Relaxed structures: V3CoGaTe8

In V3CoGaTe8, every Co atom was replaced by Rh or Ir. Each began in the structure of V3CoGaTe8, and the atoms and the lattice relaxed within its symmetry.

V3CoGaTe8 (R3m), spin-polarized, relaxed in PBEsol (VASP) (doubtful: the cell's symmetry or starting geometry may have kept it from a lower structure):
{"group": "R3m", "cell": {"a": 7.629, "c": 18.635}, "sites": [["Co", "3a", 0, 0, 0.9989], ["Ga", "3a", 0, 0, 0.6066], ["Te", "3a", 0, 0, 0.2417], ["Te", "3a", 0, 0, 0.7458], ["Te", "9b", 0.173, 0.346, 0.062], ["Te", "9b", 0.1875, 0.375, 0.564], ["V", "9b", 0.1928, 0.3857, 0.8098]]}
